Relaxed surfaces of TiSbP3O12 (R-3)

Miller indices refer to the conventional cell with roughly a = 8.4 Å, c = 21.9 Å. A slab's termination, or an adsorbate's site, needn't be the most stable one. Unless it was free, the lattice is the bulk crystal's, which may come from another functional.

A (01-12) slab (48 O, 12 P, 4 Sb and 4 Ti atoms), relaxed in r2SCAN+rVV10+U:
68
Lattice="8.2765 0 0 0 8.8026 0 0 0 26.8465" pbc="T T F"
O 5.263 2.315 7.171
O 8.088 6.459 7.565
O 5.617 6.535 8.338
P 5.407 1.82 8.525
P 7.106 6.151 8.591
O 5.103 0.32 8.795
O 6.973 4.558 8.907
O 6.908 1.84 9.109
O 1.462 4.362 9.179
O 1.287 1.777 9.264
Ti 4.35 7.518 9.297
O 2.613 8.455 9.349
Sb 8.209 3.189 9.451
O 3.427 5.806 9.477
O 4.513 2.621 9.561
O 7.378 6.784 9.999
P 1.81 0.628 10.188
P 2.338 5.105 10.242
O 0.641 8.782 10.89
O 1.49 6.057 11.043
O 4.756 7.615 11.094
O 2.698 1.271 11.301
O 2.89 4.07 11.263
O 8.052 3.239 11.357
Sb 4.156 2.593 11.467
Ti 8.245 7.106 11.592
O 5.616 3.886 11.735
O 5.429 1.135 11.824
P 5.377 8.449 12.24
P 7.051 4.021 12.31
O 7.41 5.482 12.315
O 6.794 8.032 12.514
O 1.083 7.479 13.195
O 3.832 2.623 13.41
O 4.444 8.221 13.436
O 7.193 3.365 13.651
O 1.483 2.812 14.333
O 0.866 5.362 14.531
P 1.226 6.823 14.537
P 2.899 2.395 14.607
O 2.847 0.907 15.023
O 2.661 6.958 15.112
Ti 0.031 3.738 15.255
Sb 4.121 8.251 15.379
O 5.579 0.77 15.545
O 0.225 7.605 15.489
O 5.386 6.774 15.584
O 3.521 3.229 15.752
O 6.787 4.787 15.803
O 7.635 2.062 15.957
P 5.938 5.739 16.605
P 6.467 1.413 16.658
O 0.899 4.06 16.848
O 3.764 8.223 17.286
O 4.849 5.037 17.369
Sb 0.067 7.655 17.396
O 5.664 2.389 17.498
Ti 3.926 3.326 17.55
O 6.989 0.264 17.583
O 1.368 0.201 17.738
O 6.814 6.481 17.667
O 1.304 6.286 17.939
O 3.174 1.722 18.051
P 2.869 0.221 18.322
P 1.171 4.693 18.255
O 2.659 4.308 18.509
O 0.189 4.385 19.281
O 3.014 8.529 19.676

A (0001) slab (48 O, 12 P, 4 Sb and 4 Ti atoms), relaxed in r2SCAN+rVV10+U:
68
Lattice="8.2765 0 0 -4.1383 7.1677 0 0 0 28.3529" pbc="T T F"
O 6.449 0.44 7.6
O 1.295 1.363 7.6
O 4.671 5.365 7.6
Ti 0 0 8.301
O 1.158 3.649 8.893
O -1.557 4.34 8.893
O 0.399 6.346 8.893
P 5.783 0.112 8.955
P 1.344 2.103 8.955
P 5.288 4.952 8.955
O 0.163 1.438 9.645
O 5.377 1.436 9.633
O 2.694 1.793 9.633
O 4.344 3.938 9.633
O -2.975 6.308 9.645
O 2.812 6.59 9.645
Sb 0 4.778 10.035
Sb 4.138 2.389 10.816
O -0.286 3.275 11.228
O 1.445 5.283 11.228
O -1.159 5.778 11.228
O 3.97 0.81 11.957
O 5.59 3.033 11.957
O 2.855 3.325 11.957
P -1.206 2.752 12.349
P 2.358 4.748 12.349
P -1.152 6.836 12.349
O 1.568 0.18 12.47
O 7.337 1.268 12.47
O 3.51 5.72 12.47
Ti 0 0 13.574
O -0.924 3.487 13.638
O 1.58 4.624 13.638
O -0.656 6.225 13.638
O 6.696 0.155 14.715
O 0.924 1.291 14.715
O 4.794 5.722 14.715
Ti 0 4.778 14.779
O 0.94 3.51 15.883
O -1.568 4.599 15.883
O 0.628 6.226 15.883
P 5.919 0.031 16.004
P 1.206 2.027 16.004
P 5.291 5.11 16.004
O 5.422 1.454 16.395
O 2.686 1.745 16.395
O 4.307 3.969 16.395
O 0.286 1.504 17.125
O -2.979 6.168 17.125
O 2.693 6.663 17.125
Sb 4.138 2.389 17.537
Sb 0 0 18.318
O 3.932 0.84 18.72
O 5.583 2.985 18.72
O -0.163 3.341 18.708
O 2.9 3.342 18.72
O 1.326 5.356 18.708
O -1.163 5.638 18.708
P -1.344 2.675 19.398
P 2.493 4.666 19.398
P -1.149 6.994 19.398
O 1.557 0.439 19.46
O 7.118 1.129 19.46
O 3.739 5.6 19.46
Ti 0 4.778 20.052
O -1.295 3.415 20.753
O 1.828 4.339 20.753
O -0.533 6.581 20.753

A (0001) slab (72 O, 18 P, 6 Sb and 6 Ti atoms), relaxed in r2SCAN+rVV10+U with the first 42 atoms held:
102
Lattice="8.2765 0 0 -4.1383 7.1677 0 0 0 35.7455" pbc="T T F"
Ti 0 0 13.61
O -0.842 3.457 13.603
O 1.566 4.71 13.603
O -0.724 6.168 13.603
O 6.711 0.068 14.75
O 0.842 1.322 14.75
Ti 0 4.778 14.743
O 4.862 5.778 14.75
O 0.956 3.555 15.881
O -1.538 4.562 15.881
O 0.582 6.218 15.881
P 1.175 2.067 16.02
P -2.936 5.117 16.02
P 1.761 7.152 16.02
O 5.422 1.425 16.342
O 2.662 1.76 16.342
O 4.331 3.983 16.342
O 0.252 1.606 17.184
O -2.874 6.147 17.184
O 2.622 6.583 17.184
Sb 4.138 2.389 17.461
Sb 0 0 18.284
O 3.886 0.784 18.561
O 5.655 2.974 18.561
O 2.874 3.41 18.561
O 1.476 0.63 19.403
O 6.993 0.964 19.403
O 3.945 5.574 19.403
P 2.963 0.322 19.725
P 6.516 2.405 19.725
P 2.936 4.44 19.725
O -0.582 3.339 19.865
O 1.538 4.995 19.865
O -0.956 6.002 19.865
O 3.296 1.067 20.996
O 5.704 2.321 20.996
O 3.414 3.779 20.996
Ti 0 4.778 21.003
Ti 4.138 2.389 22.135
O 0.724 3.388 22.143
O -1.566 4.847 22.143
O 0.842 6.1 22.143
O 6.447 0.46 7.594
O 1.313 1.355 7.594
O 4.655 5.353 7.594
Ti 0 0 8.284
P 5.784 0.117 8.945
P 1.348 2.1 8.945
O 1.156 3.645 8.87
O -1.559 4.344 8.87
P 5.283 4.95 8.945
O 0.404 6.346 8.87
O 0.161 1.435 9.625
O 5.373 1.43 9.646
O 2.69 1.8 9.646
O 4.352 3.938 9.646
O -2.976 6.311 9.625
O 2.815 6.59 9.625
Sb 0 4.778 10.011
Sb 4.138 2.389 10.831
O -0.304 3.263 11.187
O 1.464 5.273 11.187
O -1.161 5.799 11.187
O 3.963 0.809 11.978
O 5.594 3.027 11.978
O 2.858 3.331 11.978
P -1.193 2.73 12.328
P 2.371 4.77 12.328
P -1.178 6.836 12.328
O 1.554 0.203 12.467
O 7.324 1.244 12.467
O 3.537 5.72 12.467
O 5.091 1.145 23.278
O 2.584 2.186 23.278
O 4.74 3.837 23.278
P 1.178 2.721 23.417
P -2.371 4.787 23.417
P 1.193 6.827 23.417
O 0.176 1.58 23.768
O -2.858 6.226 23.768
O 2.682 6.53 23.768
O 1.161 3.758 24.558
O -1.464 4.284 24.558
O 0.304 6.294 24.558
Sb 0 0 24.914
Sb 0 4.778 25.734
O 1.448 0.589 26.1
O 3.977 0.955 26.121
O 7.042 0.96 26.1
O 5.461 2.967 26.121
O 2.976 3.246 26.121
O 3.925 5.619 26.1
P 2.79 0.289 26.801
P 6.631 2.272 26.801
P 2.994 4.607 26.801
O -0.404 3.211 26.875
O 1.559 5.213 26.875
O -1.156 5.912 26.875
Ti 4.138 2.389 27.462
O 2.825 1.034 28.152
O 5.968 1.929 28.152
O 3.622 4.204 28.152

A (01-12) slab (72 O, 18 P, 6 Sb and 6 Ti atoms), relaxed in r2SCAN+rVV10+U with the first 40 atoms held:
102
Lattice="8.2765 0 0 0 8.8026 0 0 0 32.8662" pbc="T T F"
O 6.739 8.033 12.523
O 4.331 8.106 13.261
O 0.956 7.486 13.37
O 7.32 3.358 13.477
O 3.945 2.738 13.586
O 1.538 2.811 14.323
O 0.842 5.324 14.631
P 2.936 2.393 14.713
P 1.175 6.796 14.695
O 2.874 0.856 14.946
Ti 0 3.649 15.122
O 2.662 6.899 15.128
Sb 4.138 8.181 15.206
O 5.655 0.619 15.312
O 5.422 6.718 15.408
O 7.695 1.912 15.714
O 6.711 4.644 15.684
O 0.252 7.523 15.714
O 3.414 3.101 15.958
P 6.516 1.288 16.422
P 5.899 5.665 16.444
O 0.724 3.852 16.908
O 5.704 2.309 17.182
O 4.72 5.041 17.152
O 3.886 8.233 17.152
O 6.993 0.235 17.458
O 6.76 6.334 17.554
O 1.476 0.054 17.738
Ti 4.138 3.303 17.744
Sb 0 7.575 17.66
O 1.265 6.097 17.92
P 2.963 0.157 18.171
O 3.296 1.629 18.235
P 1.203 4.56 18.153
O 2.6 4.142 18.543
O 0.193 4.215 19.28
O 5.094 3.595 19.389
O 3.182 8.27 19.497
O 8.084 7.65 19.605
O 5.676 7.723 20.343
O 5.132 2.601 7.228
O 8.16 6.707 7.585
O 5.689 6.692 8.346
P 5.339 1.986 8.525
P 7.183 6.309 8.586
O 5.039 0.465 8.653
O 7.033 4.689 8.739
O 6.88 1.966 9.028
O 1.488 4.485 9.216
Ti 4.334 7.642 9.19
O 1.273 1.865 9.288
Sb 8.217 3.302 9.332
O 2.605 8.579 9.437
O 3.448 5.915 9.484
O 4.503 2.685 9.67
O 7.457 6.815 10.036
P 1.79 0.75 10.261
P 2.373 5.219 10.279
O 4.838 7.741 10.935
O 0.63 0.096 10.978
O 1.557 6.192 11.101
O 8.031 3.39 11.214
O 2.914 4.19 11.316
O 2.653 1.414 11.386
Sb 4.145 2.69 11.589
O 5.606 4.005 11.749
Ti 0.009 7.192 11.662
O 5.405 1.201 11.903
P 7.073 4.122 12.217
P 5.358 8.484 12.175
O 7.438 5.566 12.343
O 4.977 1.387 20.523
P 5.342 2.831 20.649
P 7.056 7.272 20.691
O 7.009 5.752 20.963
O 6.808 2.948 21.117
Ti 4.129 8.563 21.205
Sb 8.269 4.263 21.277
O 1.224 2.763 21.55
O 1.486 5.539 21.48
O 4.384 3.563 21.652
O 2.581 0.76 21.765
O 3.509 6.857 21.889
O 7.577 8.014 21.931
P 1.766 1.734 22.587
P 2.348 6.202 22.606
O 4.958 0.138 22.83
O 7.912 4.268 23.196
O 0.69 1.038 23.382
O 1.534 7.177 23.43
Sb 4.198 3.651 23.534
O 2.865 5.088 23.578
O 2.65 2.468 23.65
Ti 8.081 8.113 23.676
O 5.535 4.987 23.839
O 5.381 2.263 24.127
O 7.376 6.487 24.213
P 5.232 0.643 24.28
P 7.075 4.967 24.341
O 6.726 0.26 24.52
O 4.255 0.246 25.281
O 7.283 4.352 25.638
